Relaxed structures from a DFT study of these cases:
- bis(ethylcyclopentadienyl)ruthenium adsorbed on a full inhibitor layer of HCOOH (bound by HCOOH → CHO2* + ½ H2; 6.7 per nm²) on bare Cu(111)
- the reaction Ru(EtCp)2 → C14H17Ru* + H* (by C-H scission; Ru(EtCp)2 = bis(ethylcyclopentadienyl)ruthenium) at a full inhibitor layer of HCOOH (bound by HCOOH → CHO2* + ½ H2; 6.7 per nm²) on bare Cu(111)
- bis(ethylcyclopentadienyl)ruthenium adsorbed on a full inhibitor layer of HCOOH (bound by HCOOH → CHO2* + ½ H2; 6.7 per nm²), less one molecule per cell, on bare Cu(111)
- the reaction Ru(EtCp)2 → C14H17Ru* + H* (by C-H scission; Ru(EtCp)2 = bis(ethylcyclopentadienyl)ruthenium) at a full inhibitor layer of HCOOH (bound by HCOOH → CHO2* + ½ H2; 6.7 per nm²), less one molecule per cell, on bare Cu(111)

They can include metastable forms and reference structures, such as a clean host or a free molecule. Learned potentials proposed many of the starting structures, and made any amorphous part.

A slab (C24Cu108H28O20Ru), relaxed in r2SCAN+rVV10 with the first 54 atoms held:
181
Lattice="13.0813 0 0 -6.5407 11.3288 0 0 0 27.5" pbc="T T F"
Cu 2.907 0 6
Cu 7.267 0 6
Cu 11.628 0 6
Cu 0.727 1.259 6
Cu 5.087 1.259 6
Cu 9.448 1.259 6
Cu -1.454 2.518 6
Cu 2.907 2.518 6
Cu 7.267 2.518 6
Cu 0.727 3.776 6
Cu 5.087 3.776 6
Cu 9.448 3.776 6
Cu -1.454 5.035 6
Cu 2.907 5.035 6
Cu 7.267 5.035 6
Cu -3.634 6.294 6
Cu 0.727 6.294 6
Cu 5.087 6.294 6
Cu -1.454 7.553 6
Cu 2.907 7.553 6
Cu 7.267 7.553 6
Cu -3.634 8.811 6
Cu 0.727 8.811 6
Cu 5.087 8.811 6
Cu -5.814 10.07 6
Cu -1.453 10.07 6
Cu 2.907 10.07 6
Cu 1.454 0 8.055
Cu 5.814 0 8.055
Cu 10.174 0 8.055
Cu -0.727 1.259 8.055
Cu 3.634 1.259 8.055
Cu 7.994 1.259 8.055
Cu 1.454 2.518 8.055
Cu 5.814 2.518 8.055
Cu 10.174 2.518 8.055
Cu -0.727 3.776 8.055
Cu 3.634 3.776 8.055
Cu 7.994 3.776 8.055
Cu -2.907 5.035 8.055
Cu 1.454 5.035 8.055
Cu 5.814 5.035 8.055
Cu -0.727 6.294 8.055
Cu 3.634 6.294 8.055
Cu 7.994 6.294 8.055
Cu -2.907 7.553 8.055
Cu 1.454 7.553 8.055
Cu 5.814 7.553 8.055
Cu -5.087 8.811 8.055
Cu -0.727 8.811 8.055
Cu 3.634 8.811 8.055
Cu -2.907 10.07 8.055
Cu 1.454 10.07 8.055
Cu 5.814 10.07 8.055
Cu 2.154 1.238 10.096
Cu 6.531 1.227 10.136
Cu 10.891 1.231 10.073
Cu -0.024 2.496 10.109
Cu 4.362 2.502 10.093
Cu 8.724 2.497 10.121
Cu 6.533 3.726 10.08
Cu 2.149 3.758 10.082
Cu 10.893 3.772 10.1
Cu -0.009 5.019 10.145
Cu 4.336 5.011 10.109
Cu 8.686 5.017 10.079
Cu -2.181 6.283 10.128
Cu 2.167 6.263 10.128
Cu 6.507 6.279 10.094
Cu 4.347 7.546 10.081
Cu 8.716 7.526 10.102
Cu -2.186 8.789 10.125
Cu 2.161 8.791 10.14
Cu 6.536 8.787 10.108
Cu -4.342 10.07 10.105
Cu 4.347 10.059 10.099
Cu -2.179 11.306 10.135
Cu 2.148 11.301 10.088
Cu 6.554 11.283 10.091
Cu -0.019 7.53 10.167
Cu -0.014 10.029 10.159
Cu 2.89 2.493 12.047
Cu 0.698 1.212 12.134
Cu 9.454 1.202 12.094
Cu 11.531 2.512 12.094
Cu 5.093 3.75 12.128
Cu 9.401 3.787 12.114
Cu 2.878 4.94 12.147
Cu 7.18 5.004 12.065
Cu 5.013 6.299 12.114
Cu 9.392 6.253 12.113
Cu 2.918 7.525 12.117
Cu 7.223 7.461 12.123
Cu -3.672 8.788 12.109
Cu 5.096 8.836 12.108
Cu -5.772 10.001 12.135
Cu 2.914 10.066 12.128
Cu 5.141 11.297 12.074
Cu 2.892 0.037 12.164
Cu 5.089 1.282 12.151
Cu 7.322 2.466 12.151
Cu 0.686 3.687 12.15
Cu -1.435 5.016 12.154
Cu 0.733 6.254 12.181
Cu -1.518 7.537 12.207
Cu 0.751 8.766 12.231
Cu -1.49 10.048 12.176
Cu 0.682 11.292 12.157
O 12.721 0.524 13.849
O 6.101 4.492 13.841
O 9.298 5.071 13.849
O 3.933 6.927 13.901
O -4.819 9.401 13.93
O 3.041 11.126 13.896
O 11.296 2.244 14.047
O 2.989 4.161 14.008
O 7.36 0.003 14.126
O 2.795 0.733 14.056
O 4.887 1.561 14.092
O 7.51 2.773 14.128
O 0.877 3.399 14.109
O -1.564 4.994 14.133
O 0.941 6.312 14.136
O 7.362 7.355 14.123
O 4.988 8.891 14.108
O -1.695 9.98 14.135
O -1.916 7.745 14.165
O 1.099 8.553 14.196
C 12.023 1.352 14.524
C 3.826 1.173 14.63
C 6.812 3.709 14.554
C 1.963 3.751 14.618
C -2.72 5.06 14.565
C 4.456 7.866 14.577
C 7.824 8.412 14.596
C 1.968 11.246 14.583
C 1.077 7.408 14.719
C -1.869 8.882 14.704
H 12.045 1.249 15.617
H 6.804 3.9 15.636
H 3.779 1.247 15.728
H 9.448 2.363 15.729
H 2.046 3.676 15.714
H -2.875 5.104 15.651
H 4.426 7.758 15.672
H 7.866 8.507 15.692
H 2.106 11.294 15.674
H 1.196 7.369 15.815
H -1.997 8.91 15.799
H 4.634 10.301 15.891
H -5.947 11.139 16.122
C 9.675 2.459 16.779
H -1.336 3.302 16.756
C 4.643 10.412 16.966
C -5.944 11.167 17.216
H 0.578 1.999 17.343
C 10.897 2.956 17.329
H 2.201 1.289 17.352
H -5.283 10.35 17.535
H 2.594 9.738 17.584
C 1.177 1.161 17.706
C 5.761 10.872 17.734
H 7.798 1.758 17.78
C 8.801 2.152 17.866
C 3.567 10.117 17.86
Ru 10.581 0.905 18.032
H 1.189 1.214 18.796
C 10.774 2.949 18.752
C 9.476 2.447 19.095
C 5.356 10.873 19.109
C 4.011 10.399 19.189
H -1.554 3.266 19.459
H 5.974 11.16 19.947
H 3.435 10.275 20.093
H 7.39 3.89 20.198
H 8.187 1.521 20.505
C 8.899 2.351 20.47
C 8.203 3.649 20.885
H 8.904 4.485 20.874
H 9.695 2.113 21.181
H 7.785 3.567 21.891

A slab (C24Cu108H28O20Ru), relaxed in r2SCAN+rVV10 with the first 54 atoms held:
181
Lattice="13.0813 0 0 -6.5407 11.3288 0 0 0 27.5" pbc="T T F"
Cu 2.907 0 6
Cu 7.267 0 6
Cu 11.628 0 6
Cu 0.727 1.259 6
Cu 5.087 1.259 6
Cu 9.448 1.259 6
Cu -1.454 2.518 6
Cu 2.907 2.518 6
Cu 7.267 2.518 6
Cu 0.727 3.776 6
Cu 5.087 3.776 6
Cu 9.448 3.776 6
Cu -1.454 5.035 6
Cu 2.907 5.035 6
Cu 7.267 5.035 6
Cu -3.634 6.294 6
Cu 0.727 6.294 6
Cu 5.087 6.294 6
Cu -1.454 7.553 6
Cu 2.907 7.553 6
Cu 7.267 7.553 6
Cu -3.634 8.811 6
Cu 0.727 8.811 6
Cu 5.087 8.811 6
Cu -5.814 10.07 6
Cu -1.453 10.07 6
Cu 2.907 10.07 6
Cu 1.454 0 8.055
Cu 5.814 0 8.055
Cu 10.174 0 8.055
Cu -0.727 1.259 8.055
Cu 3.634 1.259 8.055
Cu 7.994 1.259 8.055
Cu 1.454 2.518 8.055
Cu 5.814 2.518 8.055
Cu 10.174 2.518 8.055
Cu -0.727 3.776 8.055
Cu 3.634 3.776 8.055
Cu 7.994 3.776 8.055
Cu -2.907 5.035 8.055
Cu 1.454 5.035 8.055
Cu 5.814 5.035 8.055
Cu -0.727 6.294 8.055
Cu 3.634 6.294 8.055
Cu 7.994 6.294 8.055
Cu -2.907 7.553 8.055
Cu 1.454 7.553 8.055
Cu 5.814 7.553 8.055
Cu -5.087 8.811 8.055
Cu -0.727 8.811 8.055
Cu 3.634 8.811 8.055
Cu -2.907 10.07 8.055
Cu 1.454 10.07 8.055
Cu 5.814 10.07 8.055
Cu 2.159 1.243 10.101
Cu 6.531 1.23 10.135
Cu 10.892 1.233 10.075
Cu -0.024 2.499 10.109
Cu 4.363 2.505 10.095
Cu 8.727 2.498 10.119
Cu 6.535 3.73 10.077
Cu 2.149 3.761 10.082
Cu 10.894 3.776 10.1
Cu -0.008 5.023 10.144
Cu 4.339 5.014 10.108
Cu 8.689 5.022 10.079
Cu -2.18 6.287 10.129
Cu 2.167 6.266 10.121
Cu 6.509 6.283 10.093
Cu 8.719 7.53 10.106
Cu 4.349 7.551 10.079
Cu -2.188 8.793 10.131
Cu 2.162 8.796 10.132
Cu 6.539 8.79 10.108
Cu -4.338 10.074 10.109
Cu 4.352 10.063 10.098
Cu -2.178 11.309 10.139
Cu 2.148 11.305 10.088
Cu 6.556 11.289 10.088
Cu -0.019 7.534 10.166
Cu -0.013 10.032 10.16
Cu 0.702 1.22 12.134
Cu 9.457 1.203 12.098
Cu 2.893 2.506 12.055
Cu 7.321 2.469 12.141
Cu 11.532 2.516 12.097
Cu 0.682 3.692 12.149
Cu 5.098 3.757 12.126
Cu 9.401 3.789 12.111
Cu 2.877 4.951 12.139
Cu 7.183 5.011 12.059
Cu 5.012 6.305 12.113
Cu 9.395 6.252 12.117
Cu 2.917 7.529 12.106
Cu 7.225 7.466 12.122
Cu -3.674 8.793 12.122
Cu 5.099 8.84 12.109
Cu -5.771 10.013 12.128
Cu 2.918 10.066 12.116
Cu 5.151 11.303 12.079
Cu 2.893 0.048 12.174
Cu 5.089 1.287 12.156
Cu -1.434 5.022 12.152
Cu 0.736 6.258 12.179
Cu -1.515 7.542 12.21
Cu 0.756 8.77 12.229
Cu -1.488 10.052 12.18
Cu 0.683 11.296 12.159
O 6.119 4.501 13.833
O 12.692 0.528 13.861
O 9.307 5.081 13.859
O 3.989 6.882 13.902
O -4.747 9.365 13.925
O 3.047 11.142 13.871
O 2.997 4.096 13.974
O 7.37 0.003 14.132
O 2.807 0.719 14.072
O 4.898 1.554 14.103
O 11.275 2.256 14.052
O 7.519 2.772 14.115
O 0.865 3.4 14.113
O -1.553 5 14.13
O 0.969 6.309 14.134
O 7.363 7.353 14.124
O 4.984 8.878 14.106
O -1.666 9.982 14.141
O -1.887 7.747 14.172
O 1.133 8.55 14.192
C 11.992 1.359 14.533
C 6.84 3.723 14.541
C 3.84 1.16 14.643
C 1.965 3.726 14.605
C -2.707 5.059 14.568
C 4.482 7.838 14.576
C 7.85 8.399 14.594
C 1.982 11.237 14.575
C 1.114 7.405 14.716
C -1.835 8.884 14.711
H 12.008 1.254 15.626
H 6.86 3.931 15.619
H 3.797 1.229 15.742
H 9.353 2.361 15.738
H 2.064 3.664 15.7
H -2.857 5.086 15.656
H 4.451 7.735 15.671
H 7.871 8.509 15.689
H 2.135 11.253 15.664
H 1.247 7.365 15.81
H -1.953 8.911 15.806
H 4.537 10.287 15.856
H -6.046 11.096 16.13
H 7.039 1.381 16.593
C 9.548 2.424 16.799
H -1.465 3.278 16.87
C 4.532 10.381 16.933
C -6.058 11.121 17.223
H 2.108 1.216 17.374
H 0.497 1.954 17.353
C 10.751 2.91 17.402
H 2.478 9.681 17.513
H -5.409 10.296 17.547
C 1.078 1.105 17.72
C 7.218 1.584 17.653
H 6.333 3.577 17.7
C 5.638 10.832 17.723
C 8.63 2.06 17.837
C 3.447 10.057 17.809
Ru 10.44 0.84 18.025
H 5.176 2.268 17.961
H 7.074 0.638 18.184
C 6.195 2.601 18.168
H 1.083 1.157 18.811
C 10.583 2.854 18.821
C 9.278 2.33 19.087
C 3.874 10.318 19.148
C 5.217 10.805 19.092
H 6.291 2.742 19.246
H -1.77 3.149 19.561
H 5.819 11.088 19.943
H 3.285 10.181 20.042
H 8.854 2.16 20.066

A slab (C24Cu108H28O20Ru), relaxed in r2SCAN+rVV10 with the first 54 atoms held:
181
Lattice="13.0813 0 0 -6.5407 11.3288 0 0 0 27.5" pbc="T T F"
Cu 2.907 0 6
Cu 7.267 0 6
Cu 11.628 0 6
Cu 0.727 1.259 6
Cu 5.087 1.259 6
Cu 9.448 1.259 6
Cu -1.454 2.518 6
Cu 2.907 2.518 6
Cu 7.267 2.518 6
Cu 0.727 3.776 6
Cu 5.087 3.776 6
Cu 9.448 3.776 6
Cu -1.454 5.035 6
Cu 2.907 5.035 6
Cu 7.267 5.035 6
Cu -3.634 6.294 6
Cu 0.727 6.294 6
Cu 5.087 6.294 6
Cu -1.454 7.553 6
Cu 2.907 7.553 6
Cu 7.267 7.553 6
Cu -3.634 8.811 6
Cu 0.727 8.811 6
Cu 5.087 8.811 6
Cu -5.814 10.07 6
Cu -1.453 10.07 6
Cu 2.907 10.07 6
Cu 1.454 0 8.055
Cu 5.814 0 8.055
Cu 10.174 0 8.055
Cu -0.727 1.259 8.055
Cu 3.634 1.259 8.055
Cu 7.994 1.259 8.055
Cu 1.454 2.518 8.055
Cu 5.814 2.518 8.055
Cu 10.174 2.518 8.055
Cu -0.727 3.776 8.055
Cu 3.634 3.776 8.055
Cu 7.994 3.776 8.055
Cu -2.907 5.035 8.055
Cu 1.454 5.035 8.055
Cu 5.814 5.035 8.055
Cu -0.727 6.294 8.055
Cu 3.634 6.294 8.055
Cu 7.994 6.294 8.055
Cu -2.907 7.553 8.055
Cu 1.454 7.553 8.055
Cu 5.814 7.553 8.055
Cu -5.087 8.811 8.055
Cu -0.727 8.811 8.055
Cu 3.634 8.811 8.055
Cu -2.907 10.07 8.055
Cu 1.454 10.07 8.055
Cu 5.814 10.07 8.055
Cu 2.148 1.248 10.072
Cu 6.522 1.237 10.13
Cu 10.916 1.225 10.075
Cu -0.013 2.479 10.135
Cu 4.347 2.504 10.108
Cu 8.714 2.506 10.103
Cu 6.524 3.734 10.08
Cu 2.153 3.751 10.105
Cu 10.9 3.768 10.096
Cu 4.329 5.011 10.093
Cu 8.688 5.018 10.076
Cu -2.173 6.28 10.125
Cu 2.166 6.262 10.118
Cu 6.524 6.285 10.076
Cu 8.71 7.515 10.074
Cu 4.347 7.57 10.085
Cu -2.161 8.788 10.083
Cu 2.156 8.829 10.134
Cu 6.52 8.8 10.135
Cu -4.368 10.072 10.083
Cu -6.509 11.306 10.124
Cu -2.186 11.309 10.127
Cu 2.163 11.311 10.099
Cu 0 5.012 10.152
Cu -0.004 7.531 10.169
Cu -0.02 10.037 10.157
Cu 4.36 10.071 10.166
Cu 5.024 6.313 12.048
Cu -3.646 8.775 11.996
Cu 11.763 0.007 12.113
Cu 9.466 1.241 12.061
Cu 2.853 2.463 12.063
Cu 11.55 2.519 12.089
Cu 0.7 3.664 12.142
Cu 5.072 3.758 12.122
Cu 9.389 3.807 12.088
Cu 7.17 5.014 12.062
Cu 9.405 6.262 12.107
Cu 2.907 7.539 12.072
Cu 7.247 7.473 12.123
Cu -3.715 11.326 12.087
Cu 0.691 11.307 12.126
Cu 5.071 1.278 12.158
Cu 7.306 2.479 12.155
Cu -1.421 5.007 12.156
Cu 2.91 4.98 12.182
Cu 0.747 6.269 12.189
Cu -1.509 7.536 12.195
Cu 0.742 8.783 12.238
Cu 5.061 8.796 12.228
Cu 7.3 9.961 12.156
Cu -1.512 10.055 12.177
Cu 2.923 10.101 12.204
O 2.605 0.937 13.848
O 6.051 4.53 13.835
O 9.287 5.047 13.829
O 12.235 0.546 14.017
O 10.698 2.156 13.958
O 7.262 0.035 14.068
O 4.754 1.543 14.114
O 7.428 2.785 14.144
O 0.916 3.402 14.068
O 2.923 4.433 14.11
O -1.58 4.905 14.139
O 7.557 7.398 14.091
O -5.401 9.638 14.144
O -1.936 9.972 14.126
O 2.88 10.735 14.118
O 0.862 6.341 14.156
O -1.973 7.722 14.156
O 0.908 8.584 14.232
O 4.865 8.632 14.213
C 3.628 1.238 14.546
C 11.379 1.308 14.572
C 6.739 3.731 14.557
C 1.904 3.923 14.642
C -2.744 4.976 14.554
C 1.795 11.115 14.644
C 0.905 7.44 14.749
C 7.673 8.479 14.686
C -2.038 8.859 14.69
C 4.609 9.024 15.367
Cu -6.138 11.062 15.37
H 3.481 1.255 15.637
H 6.71 3.92 15.64
H 10.169 4.97 15.64
H 11.249 1.202 15.657
H 1.891 3.908 15.745
H 1.807 11.255 15.734
H 7.779 8.46 15.78
H -2.211 8.876 15.78
H 0.948 7.397 15.852
H 3.728 8.594 15.867
O 5.314 9.844 16.034
H 1.223 1.744 16.299
H -0.681 3.38 16.376
H -4.174 10.643 16.685
C 0.841 0.939 16.921
H 10.851 2.84 17.026
H 2.354 9.747 17.133
C -5.117 10.987 17.102
H 8.885 1.309 17.252
C -1.282 3.316 17.287
H -1.499 4.339 17.605
C -0.078 1.179 18.034
C 2.91 9.935 18.04
Ru 5.023 10.547 18.099
H 6.829 0.259 18.211
C 8.817 1.125 18.327
C -5.708 10.417 18.318
C -0.57 2.55 18.397
H 6.835 1.999 18.503
H 3.798 7.921 18.506
C 7.344 1.063 18.739
H 0.296 3.144 18.725
C 3.698 8.969 18.746
C 3.008 11.2 18.685
H 9.308 1.972 18.815
H -5.322 9.531 18.802
C 0.145 0.141 18.995
H -1.225 2.473 19.271
H 7.244 0.878 19.81
C 3.865 11.015 19.824
C 4.298 9.648 19.859
H -0.011 0.229 20.064
H 10.666 0.458 20.534
H 4.939 9.201 20.604

A slab (C10Cu108H10O20), relaxed in r2SCAN+rVV10 with the first 54 atoms held:
148
Lattice="13.0813 0 0 -6.5407 11.3288 0 0 0 22.5" pbc="T T F"
Cu 2.907 0 6
Cu 7.267 0 6
Cu 11.628 0 6
Cu 0.727 1.259 6
Cu 5.087 1.259 6
Cu 9.448 1.259 6
Cu -1.454 2.518 6
Cu 2.907 2.518 6
Cu 7.267 2.518 6
Cu 0.727 3.776 6
Cu 5.087 3.776 6
Cu 9.448 3.776 6
Cu -1.454 5.035 6
Cu 2.907 5.035 6
Cu 7.267 5.035 6
Cu -3.634 6.294 6
Cu 0.727 6.294 6
Cu 5.087 6.294 6
Cu -1.454 7.553 6
Cu 2.907 7.553 6
Cu 7.267 7.553 6
Cu -3.634 8.811 6
Cu 0.727 8.811 6
Cu 5.087 8.811 6
Cu -5.814 10.07 6
Cu -1.453 10.07 6
Cu 2.907 10.07 6
Cu 1.454 0 8.056
Cu 5.814 0 8.056
Cu 10.174 0 8.056
Cu -0.727 1.259 8.056
Cu 3.634 1.259 8.056
Cu 7.994 1.259 8.056
Cu 1.454 2.518 8.056
Cu 5.814 2.518 8.056
Cu 10.174 2.518 8.056
Cu -0.727 3.776 8.056
Cu 3.634 3.776 8.056
Cu 7.994 3.776 8.056
Cu -2.907 5.035 8.056
Cu 1.454 5.035 8.056
Cu 5.814 5.035 8.056
Cu -0.727 6.294 8.056
Cu 3.634 6.294 8.056
Cu 7.994 6.294 8.056
Cu -2.907 7.553 8.056
Cu 1.454 7.553 8.056
Cu 5.814 7.553 8.056
Cu -5.087 8.811 8.056
Cu -0.727 8.811 8.056
Cu 3.634 8.811 8.056
Cu -2.907 10.07 8.056
Cu 1.454 10.07 8.056
Cu 5.814 10.07 8.056
Cu 4.351 0.001 10.122
Cu 2.164 1.228 10.067
Cu 6.541 1.244 10.141
Cu 10.893 1.258 10.096
Cu -0.026 2.515 10.111
Cu 4.36 2.515 10.101
Cu 8.736 2.494 10.142
Cu 2.162 3.747 10.096
Cu 6.546 3.734 10.081
Cu -2.178 3.773 10.135
Cu -0.007 5.015 10.134
Cu 4.361 5.016 10.097
Cu 8.702 5.009 10.08
Cu -2.183 6.29 10.116
Cu 2.186 6.257 10.098
Cu 6.531 6.294 10.094
Cu -0.007 7.521 10.097
Cu 4.348 7.546 10.076
Cu 8.71 7.537 10.119
Cu -2.182 8.801 10.119
Cu 2.144 8.786 10.109
Cu 6.525 8.799 10.123
Cu 4.322 10.044 10.114
Cu -0.03 10.064 10.128
Cu 2.171 11.318 10.132
Cu 6.535 11.285 10.085
Cu -4.363 10.045 10.158
Cu 0.66 1.218 12.052
Cu 2.871 2.446 12.069
Cu 5.12 3.76 12.121
Cu 9.455 3.789 12.143
Cu 2.944 4.922 12.13
Cu 7.221 5.03 12.063
Cu 0.797 6.235 12.119
Cu 9.412 6.241 12.1
Cu 5.057 6.285 12.088
Cu -1.435 7.535 12.141
Cu 2.871 7.491 12.097
Cu 7.249 7.53 12.147
Cu 0.672 8.787 12.119
Cu 5.074 11.292 12.065
Cu 9.488 1.213 12.178
Cu 5.11 1.313 12.152
Cu 7.346 2.491 12.166
Cu 11.618 2.503 12.188
Cu 0.722 3.716 12.164
Cu -1.413 5.059 12.173
Cu -3.626 8.74 12.16
Cu 5.065 8.838 12.157
Cu 2.864 10.014 12.157
Cu -1.53 10.124 12.168
Cu 7.235 10.062 12.205
Cu -3.697 11.323 12.155
Cu 0.693 11.313 12.161
O 4.323 7.533 13.539
O 6.124 4.576 13.819
O 2.712 1.201 13.876
O 9.313 5.161 13.905
O -0.29 8.176 13.924
O 2.396 9.654 14.042
O 9.809 1.033 14.124
O 4.883 1.713 14.105
O 7.492 2.827 14.135
O 0.951 3.676 14.108
O 3.065 4.449 14.058
O -1.559 5.446 14.15
O 1.181 6.507 14.089
O 7.145 7.608 14.091
O -3.225 8.385 14.098
O -2.023 10.277 14.107
O 0.724 11.158 14.104
O 11.496 2.509 14.157
O 7.186 9.861 14.159
C 6.802 3.772 14.548
C 3.759 1.442 14.561
C 2.013 4.057 14.639
C -2.716 5.339 14.598
C 0.425 7.363 14.582
C 1.565 10.403 14.633
C 10.664 1.744 14.701
C 7.16 8.715 14.684
C -2.602 9.319 14.666
C 4.239 7.408 14.873
H 3.817 6.434 15.158
H 6.759 3.954 15.63
H 3.636 1.434 15.654
H 2.048 4.034 15.74
H -2.856 5.399 15.686
H 0.379 7.439 15.678
O 4.591 8.253 15.65
H 1.577 10.361 15.732
H 10.69 1.688 15.8
H 7.149 8.682 15.78
H -2.571 9.295 15.767

A slab (C24Cu108H28O20Ru), relaxed in r2SCAN+rVV10 with the first 54 atoms held:
181
Lattice="13.0813 0 0 -6.5407 11.3288 0 0 0 27.5" pbc="T T F"
Cu 2.907 0 6
Cu 7.267 0 6
Cu 11.628 0 6
Cu 0.727 1.259 6
Cu 5.087 1.259 6
Cu 9.448 1.259 6
Cu -1.454 2.518 6
Cu 2.907 2.518 6
Cu 7.267 2.518 6
Cu 0.727 3.776 6
Cu 5.087 3.776 6
Cu 9.448 3.776 6
Cu -1.454 5.035 6
Cu 2.907 5.035 6
Cu 7.267 5.035 6
Cu -3.634 6.294 6
Cu 0.727 6.294 6
Cu 5.087 6.294 6
Cu -1.454 7.553 6
Cu 2.907 7.553 6
Cu 7.267 7.553 6
Cu -3.634 8.811 6
Cu 0.727 8.811 6
Cu 5.087 8.811 6
Cu -5.814 10.07 6
Cu -1.453 10.07 6
Cu 2.907 10.07 6
Cu 1.454 0 8.055
Cu 5.814 0 8.055
Cu 10.174 0 8.055
Cu -0.727 1.259 8.055
Cu 3.634 1.259 8.055
Cu 7.994 1.259 8.055
Cu 1.454 2.518 8.055
Cu 5.814 2.518 8.055
Cu 10.174 2.518 8.055
Cu -0.727 3.776 8.055
Cu 3.634 3.776 8.055
Cu 7.994 3.776 8.055
Cu -2.907 5.035 8.055
Cu 1.454 5.035 8.055
Cu 5.814 5.035 8.055
Cu -0.727 6.294 8.055
Cu 3.634 6.294 8.055
Cu 7.994 6.294 8.055
Cu -2.907 7.553 8.055
Cu 1.454 7.553 8.055
Cu 5.814 7.553 8.055
Cu -5.087 8.811 8.055
Cu -0.727 8.811 8.055
Cu 3.634 8.811 8.055
Cu -2.907 10.07 8.055
Cu 1.454 10.07 8.055
Cu 5.814 10.07 8.055
Cu 4.363 0.016 10.083
Cu 2.157 1.232 10.117
Cu 10.883 1.247 10.085
Cu 6.554 1.263 10.124
Cu 0.012 2.495 10.099
Cu 4.339 2.523 10.098
Cu 8.722 2.507 10.145
Cu 2.174 3.745 10.119
Cu 6.535 3.739 10.071
Cu -2.17 3.781 10.132
Cu -0.007 5.022 10.138
Cu 4.347 5.039 10.111
Cu 8.727 4.996 10.103
Cu -2.184 6.291 10.123
Cu 2.182 6.264 10.112
Cu 6.512 6.292 10.085
Cu 0 7.52 10.093
Cu 8.707 7.522 10.12
Cu 4.366 7.553 10.101
Cu -2.183 8.797 10.102
Cu 2.17 8.787 10.114
Cu 6.535 8.813 10.139
Cu -4.364 10.028 10.124
Cu -0.012 10.067 10.091
Cu 4.328 10.072 10.131
Cu 2.171 11.311 10.122
Cu 6.538 11.281 10.1
Cu 7.257 5.027 12.017
Cu 7.217 0.012 12.127
Cu 9.438 1.202 12.139
Cu 5.11 1.327 12.103
Cu 2.87 2.434 12.144
Cu -1.423 2.503 12.08
Cu 0.709 3.741 12.133
Cu 5.08 3.772 12.084
Cu 2.914 4.944 12.15
Cu 9.408 6.212 12.123
Cu 0.792 6.275 12.145
Cu -1.422 7.542 12.131
Cu 2.918 7.525 12.108
Cu 7.225 7.514 12.124
Cu -3.598 8.689 12.143
Cu 0.689 8.802 12.087
Cu 5.088 8.89 12.13
Cu -1.481 10.121 12.08
Cu -3.598 11.283 12.127
Cu 5.086 11.324 12.115
Cu 0.648 1.202 12.239
Cu 7.31 2.552 12.208
Cu 9.52 3.714 12.208
Cu -1.427 5.07 12.202
Cu 5.044 6.34 12.171
Cu 2.838 10.03 12.193
Cu -5.754 9.995 12.284
H 1.551 0.031 12.94
O 5.878 4.781 13.691
C 12.35 1.156 13.859
O 3.805 7.143 13.894
O -0.374 8.35 13.876
O -2.361 10.586 13.902
H 11.556 0.396 14.01
O 5.136 1.817 14.016
H 11.833 2.123 13.972
O 9.28 5.888 14.05
O 9.373 1.185 14.112
O 2.909 1.901 14.093
O 9.976 3.33 14.144
O 0.794 3.851 14.072
O 2.906 4.627 14.089
O -1.575 5.603 14.123
O 1.01 6.617 14.123
O 7.03 7.365 14.073
O -3.139 8.502 14.108
O 4.82 9.122 14.115
O 2.229 9.742 14.1
O 0.495 11.167 14.064
O 7.336 3.169 14.189
O 7.479 9.553 14.263
C 6.636 4.138 14.501
C 4.044 1.836 14.621
C 1.85 4.237 14.636
C -2.713 5.73 14.646
C 0.283 7.512 14.572
C 4.238 8.121 14.572
C -2.676 9.561 14.571
C 1.344 10.459 14.64
C 9.623 2.262 14.701
C 7.269 8.409 14.724
H 1.037 1.678 15.022
C 0.152 1.062 15.12
H 0.473 0.032 15.264
H 6.641 4.496 15.539
H 4.088 1.8 15.721
H 1.84 4.212 15.737
H -2.75 5.714 15.747
H 0.199 7.613 15.665
H 4.094 8.057 15.661
H -2.523 9.626 15.659
H 1.304 10.436 15.741
H 9.566 2.258 15.797
H 7.286 8.303 15.82
H -0.562 3.755 16.081
C -0.654 1.531 16.292
C -0.908 2.9 16.644
H 2.636 0.189 16.67
C 11.734 0.714 17.242
H 5.177 10.962 17.236
H -4.114 9.117 17.258
H 2.818 2.832 17.501
H -5.613 9.967 17.662
C -3.855 11.22 17.723
C 11.347 2.918 17.808
C -4.552 9.879 17.906
H -2.789 11.113 17.965
C 11.078 1.565 18.182
Ru 0.156 1.92 18.266
C 2.275 2.394 18.327
H -2.095 3.799 18.319
C 2.108 0.991 18.56
H -4.47 9.523 18.935
H 10.479 1.245 19.021
C 1.612 3.113 19.369
H 1.563 4.187 19.469
C 1.336 0.854 19.76
H -5.51 11.253 20.213
C 1.031 2.158 20.256
H 0.463 2.381 21.146
